Relaxed structures from a DFT study of a free-standing (001) film of 6 cation layers cut from polar orthorhombic (Pca21) ZrO2; polar axis c, with 2 × (O added as a peroxide) on each face per 27 Å² cell, faces named by its polarization as cut

They can include metastable forms, forms that only their symmetry keeps from distorting, and reference structures, such as a clean host or a free molecule. Many lattices were held, and may come from another functional. Learned potentials proposed many of the starting structures, and made any amorphous part.

A film (28 O and 12 Zr atoms), relaxed in r2SCAN+rVV10:
40
Lattice="5.0622 0 0 0 5.2732 0 0 0 30.9" pbc="T T F"
O 2.975 2.104 7.014
O 0.698 0.523 7.698
O 4.694 4.75 7.771
O 2.681 3.017 8.12
Zr 3.98 1.359 8.602
Zr 1.293 4.259 9.058
O 0.133 2.638 9.541
O 2.569 0.551 9.916
O 0.035 0.143 10.394
O 2.27 3.385 10.773
Zr 1.056 1.757 11.289
Zr 3.576 4.677 11.658
O 4.818 3.068 12.147
O 2.519 1.006 12.621
O 5.06 0.632 12.98
O 2.744 3.834 13.448
Zr 3.992 2.219 13.928
Zr 1.458 5.155 14.324
O 0.219 3.538 14.792
O 2.525 1.477 15.283
O 5.044 1.091 15.618
O 2.289 4.303 16.109
Zr 1.049 2.687 16.577
Zr 3.578 0.349 16.974
O 4.826 4.007 17.454
O 2.509 1.935 17.922
O 5.05 1.561 18.281
O 2.751 4.771 18.754
Zr 3.993 3.163 19.244
Zr 1.451 0.808 19.613
O 0.237 4.455 20.129
O 2.473 2.423 20.508
O 5.001 2.015 20.986
O 2.374 5.201 21.36
Zr 1.214 3.58 21.844
Zr 3.59 1.206 22.3
O 4.887 4.821 22.782
O 2.875 3.089 23.131
O 1.809 2.042 23.204
O 4.6 0.465 23.886

A film (28 O and 12 Zr atoms), relaxed in r2SCAN+rVV10:
40
Lattice="5.0622 0 0 0 5.2732 0 0 0 30.9" pbc="T T F"
O 0.428 4.777 7.008
O 3.207 3.194 7.696
O 2.141 2.147 7.766
O 0.124 0.412 8.115
Zr 1.425 4.029 8.598
Zr 3.801 1.654 9.055
O 2.639 0.034 9.539
O 0.014 3.218 9.912
O 2.543 2.811 10.391
O 4.778 0.778 10.768
Zr 3.563 4.426 11.286
Zr 1.021 2.069 11.654
O 2.263 0.462 12.145
O 5.026 3.672 12.618
O 2.504 3.298 12.977
O 0.187 1.226 13.444
Zr 1.434 4.882 13.924
Zr 3.964 2.546 14.321
O 2.723 0.93 14.789
O 5.029 4.143 15.28
O 2.486 3.757 15.616
O 4.793 1.696 16.107
Zr 3.551 0.081 16.575
Zr 1.018 3.018 16.972
O 2.265 1.4 17.452
O 5.011 4.602 17.919
O 2.489 4.227 18.278
O 0.189 2.165 18.751
Zr 1.431 0.557 19.242
Zr 3.951 3.474 19.61
O 2.737 1.848 20.127
O 4.97 5.089 20.505
O 2.436 4.681 20.984
O 4.876 2.592 21.356
Zr 3.712 0.972 21.841
Zr 1.025 3.871 22.299
O 2.327 2.215 22.78
O 0.307 0.477 23.132
O 4.303 4.704 23.198
O 2.01 3.113 23.892
